Relaxed structures: Pm-3m TmTl(110) on P63/mmc La(0001)

6 cells of TmTl(110) on 10 of La(0001), with [1-11] along [1-100]; the film is strained by +3.2% and +1.2% in the plane and −2.3% along its normal. The learned potential PET-MAD placed the film on the substrate, for up to three pairs of terminations. DFT then relaxed up to 6 Å on each side of the interface, with the rest of the substrate held and the rest of the film rigid, and the same atoms of each slab alone.

The interface (40 La, 30 Tl and 30 Tm atoms), relaxed in r2SCAN+rVV10:
100
Lattice="0 6.4957 0 -18.7514 0 0 0 0 35.84" pbc="T T F"
La -18.747 2.159 6.732
La -14.997 2.159 6.732
La -11.247 2.159 6.732
La -7.496 2.159 6.732
La -3.746 2.159 6.732
La -16.872 5.407 6.732
La -13.122 5.407 6.732
La -9.372 5.407 6.732
La -5.621 5.407 6.732
La -1.871 5.407 6.732
La -16.864 3.236 9.501
La -13.114 3.236 9.501
La -9.364 3.236 9.501
La -5.613 3.236 9.501
La -1.863 3.236 9.501
La -18.739 6.484 9.501
La -14.989 6.484 9.501
La -11.239 6.484 9.501
La -7.489 6.484 9.501
La -3.738 6.484 9.501
La -5.631 0.971 12.511
La -13.061 1.093 12.469
La -11.228 4.332 12.535
La -3.598 4.262 12.521
La -0.019 4.308 12.479
La -14.993 4.41 12.494
La -16.793 1.13 12.592
La -9.293 1.055 12.574
La -2.028 1.144 12.569
La -7.384 4.341 12.589
La -0.021 0.006 15.294
La -13.208 3.033 15.337
La -11.05 0.034 15.446
La -5.103 2.778 15.413
La -16.826 3.458 15.41
La -9.435 3.373 15.513
La -7.489 0.096 15.648
La -1.456 3.349 15.703
La -3.919 5.997 15.657
La -14.624 6.348 15.677
Tl -12.249 4.619 18.119
Tl -18.301 2.023 18.22
Tl -5.854 0.521 18.416
Tm -12.272 1.383 18.427
Tl -9.048 2.136 18.415
Tm -6.213 3.779 18.431
Tm -2.69 1.222 18.47
Tm -15.242 3.362 18.508
Tl -3.014 4.386 18.454
Tm -18.551 5.232 18.517
Tl -15.663 0.124 18.629
Tm -9.255 5.502 18.562
Tm -7.528 1.224 21.041
Tl -4.45 2.402 21.012
Tm -10.725 3.389 21
Tm -1.329 3.381 21.039
Tm -13.774 5.598 20.983
Tm -4.448 5.637 21.048
Tl -1.324 0.108 21.079
Tl -10.713 0.171 21.108
Tm -17.039 1.34 21.107
Tl -13.82 2.339 21.119
Tl -16.908 4.544 21.118
Tl -7.592 4.483 21.139
Tl -15.387 0.179 23.642
Tl -6.012 0.179 23.642
Tm -12.262 1.262 23.642
Tm -2.886 1.262 23.642
Tl -18.512 2.345 23.642
Tl -9.137 2.345 23.642
Tm -15.387 3.427 23.642
Tm -6.012 3.427 23.642
Tl -12.262 4.51 23.642
Tl -2.886 4.51 23.642
Tm -18.512 5.592 23.642
Tm -9.137 5.592 23.642
Tl -10.697 0.189 26.265
Tl -1.321 0.189 26.265
Tm -16.949 1.265 26.267
Tm -7.573 1.265 26.267
Tl -13.822 2.354 26.265
Tl -4.447 2.354 26.265
Tm -10.699 3.431 26.267
Tm -1.323 3.431 26.267
Tl -16.948 4.519 26.265
Tl -7.572 4.519 26.265
Tm -13.824 5.596 26.267
Tm -4.448 5.596 26.267
Tm -12.265 1.268 28.908
Tm -2.889 1.268 28.908
Tm -15.39 3.433 28.908
Tm -6.014 3.433 28.908
Tm -18.515 5.598 28.908
Tm -9.14 5.598 28.908
Tl -15.389 0.181 29.022
Tl -6.013 0.181 29.022
Tl -18.514 2.347 29.022
Tl -9.138 2.347 29.022
Tl -12.263 4.512 29.022
Tl -2.888 4.512 29.022

The strained slab of Pm-3m TmTl(110) alone (30 Tl and 30 Tm atoms), relaxed in r2SCAN+rVV10:
60
Lattice="0 6.4957 0 -18.7514 0 0 0 0 24" pbc="T T F"
Tl -15.129 0.329 6.698
Tl -5.747 0.332 6.695
Tl -18.249 2.498 6.694
Tl -8.878 2.495 6.699
Tl -11.998 4.662 6.695
Tl -2.628 4.66 6.699
Tm -12.036 1.387 6.882
Tm -2.655 1.394 6.891
Tm -15.156 3.559 6.891
Tm -5.786 3.553 6.882
Tm -18.286 5.719 6.882
Tm -8.906 5.725 6.892
Tl -10.552 0.191 9.445
Tl -1.166 0.187 9.444
Tl -13.667 2.352 9.444
Tl -4.301 2.356 9.445
Tl -16.802 4.522 9.445
Tl -7.417 4.517 9.444
Tm -16.792 1.272 9.465
Tm -7.421 1.267 9.455
Tm -10.542 3.437 9.465
Tm -1.171 3.432 9.455
Tm -13.672 5.597 9.455
Tm -4.291 5.603 9.465
Tl -15.277 0.133 12.02
Tl -5.901 0.133 12.02
Tm -12.151 1.216 12.02
Tm -2.776 1.216 12.02
Tl -18.402 2.298 12.02
Tl -9.026 2.298 12.02
Tm -15.277 3.381 12.02
Tm -5.901 3.381 12.02
Tl -12.151 4.464 12.02
Tl -2.776 4.464 12.02
Tm -18.402 5.546 12.02
Tm -9.026 5.546 12.02
Tl -10.586 0.143 14.644
Tl -1.211 0.143 14.644
Tm -16.838 1.219 14.645
Tm -7.463 1.219 14.645
Tl -13.712 2.308 14.644
Tl -4.336 2.308 14.644
Tm -10.588 3.384 14.645
Tm -1.212 3.384 14.645
Tl -16.837 4.473 14.644
Tl -7.461 4.473 14.644
Tm -13.713 5.55 14.645
Tm -4.338 5.55 14.645
Tm -12.154 1.222 17.286
Tm -2.779 1.222 17.286
Tm -15.279 3.387 17.286
Tm -5.904 3.387 17.286
Tm -18.405 5.552 17.286
Tm -9.029 5.552 17.286
Tl -15.278 0.135 17.401
Tl -5.902 0.135 17.401
Tl -18.403 2.3 17.401
Tl -9.027 2.3 17.401
Tl -12.153 4.466 17.401
Tl -2.777 4.466 17.401
